Relaxed crystal structures

Sc16Sb15Te (Im-3m), relaxed in r2SCAN+rVV10:
{"group": "Im-3m", "cell": {"a": 11.722}, "sites": [["Te", "2a", 0, 0, 0], ["Sb", "6b", 0, 0.5, 0.5], ["Sb", "24h", 0, 0.2496, 0.2496], ["Sc", "12e", 0.2536, 0, 0], ["Sc", "8c", 0.25, 0.25, 0.25], ["Sc", "12d", 0.25, 0, 0.5]]}

Sc8HTe12 (C2), no spin, relaxed in r2SCAN+rVV10:
{"group": "C2", "cell": {"a": 8.241, "b": 24.652, "c": 7.132, "beta": 125.09}, "sites": [["Sc", "2a", 0, 0, 0], ["Sc", "2a", 0, 0.1624, 0], ["Sc", "2a", 0, 0.6697, 0], ["Sc", "2a", 0, 0.8332, 0], ["Sc", "2b", 0, 0.4162, 0.5], ["Sc", "2b", 0, 0.5833, 0.5], ["Sc", "2b", 0, 0.7479, 0.5], ["Sc", "2b", 0, 0.9151, 0.5], ["H", "2a", 0, 0.0833, 0], ["Te", "4c", 0.2254, 0.5799, 0.9996], ["Te", "4c", 0.2452, 0.1654, 0.497], ["Te", "4c", 0.2462, 0.2495, 0.0008], ["Te", "4c", 0.2484, 0.4159, 0.0003], ["Te", "4c", 0.2482, 0.9993, 0.4971], ["Te", "4c", 0.2498, 0.3325, 0.5]]}

Sc2Te3 (R-3), relaxed in r2SCAN+rVV10:
{"group": "R-3", "cell": {"a": 7.138, "c": 20.368}, "sites": [["Sc", "3a", 0, 0, 0], ["Sc", "3b", 0, 0, 0.5], ["Sc", "6c", 0, 0, 0.3282], ["Te", "18f", 0.3382, -0.0012, 0.2499]]}

Sc7Sb3Te6 (P-31m), relaxed in r2SCAN+rVV10:
{"group": "P-31m", "cell": {"a": 7.135, "c": 10.14}, "sites": [["Sc", "1a", 0, 0, 0], ["Sc", "6k", 0.668, 0, 0.3303], ["Te", "6k", 0.3333, 0, 0.1643], ["Sb", "1b", 0, 0, 0.5], ["Sb", "2d", "1/3", "2/3", 0.5]]}

Sc2Te3 (C2/m), relaxed in r2SCAN+rVV10:
{"group": "C2/m", "cell": {"a": 17.786, "b": 4.117, "c": 8.402, "beta": 104.02}, "sites": [["Sc", "2a", 0, 0, 0], ["Sc", "2c", 0, 0, 0.5], ["Sc", "4i", 0.3329, 0, 0.1769], ["Te", "4i", 0.4943, 0, 0.7492], ["Te", "4i", 0.1649, 0, 0.0758], ["Te", "4i", 0.1645, 0, 0.584]]}

Sc3SbTe3 (Pm-3m), relaxed in r2SCAN+rVV10:
{"group": "Pm-3m", "cell": {"a": 5.81}, "sites": [["Sb", "1a", 0, 0, 0], ["Sc", "3d", 0.5, 0, 0], ["Te", "3c", 0, 0.5, 0.5]]}

Sc8HTe12 (Amm2), no spin, relaxed in r2SCAN+rVV10:
{"group": "Amm2", "cell": {"a": 12.506, "b": 8.214, "c": 11.599}, "sites": [["Sc", "4c", 0.3373, 0, 0], ["Sc", "4c", 0.3354, 0, 0.497], ["Sc", "8f", 0.1739, 0.2617, 0.2467], ["Te", "2a", 0, 0, 0.2513], ["Te", "2a", 0, 0, 0.7467], ["Te", "4e", 0.5, 0.2508, -0.0019], ["Te", "4c", 0.3309, 0, 0.2486], ["Te", "4c", 0.3393, 0, 0.748], ["Te", "8f", 0.169, 0.2476, -0.0022], ["H", "2a", 0, 0, 0.3948]]}

Sc3SbTe3 (P-3), relaxed in r2SCAN+rVV10:
{"group": "P-3", "cell": {"a": 7.141, "c": 27.035}, "sites": [["Sc", "1a", 0, 0, 0], ["Sc", "2d", "1/3", "2/3", 0.9961], ["Te", "6g", 0.6641, -0.0076, 0.0627], ["Sc", "2d", "1/3", "2/3", 0.1269], ["Te", "6g", 0.3337, 0.0014, 0.1867], ["Sc", "6g", 0.6648, -0.0018, 0.2491], ["Sb", "2c", 0, 0, 0.312], ["Sb", "2d", "1/3", "2/3", 0.3132], ["Sb", "2d", "1/3", "2/3", 0.6875], ["Sc", "6g", 0.332, 0.0003, 0.3762], ["Te", "6g", 0.6669, -0.0001, 0.4384], ["Sc", "1b", 0, 0, 0.5]]}

Sc3SbTe3 (P2/m), relaxed in r2SCAN+rVV10:
{"group": "P2/m", "cell": {"a": 6.889, "b": 4.107, "c": 14.232, "beta": 89.84}, "sites": [["Sc", "1a", 0, 0, 0], ["Sc", "1g", 0.5, 0, 0.5], ["Sc", "2n", 0.0047, 0.5, 0.253], ["Sc", "2n", 0.4876, 0.5, 0.7446], ["Sb", "2m", 0.2404, 0, 0.6639], ["Te", "2m", 0.2595, 0, 0.165], ["Te", "2n", 0.2396, 0.5, 0.9155], ["Te", "2n", 0.2556, 0.5, 0.417]]}
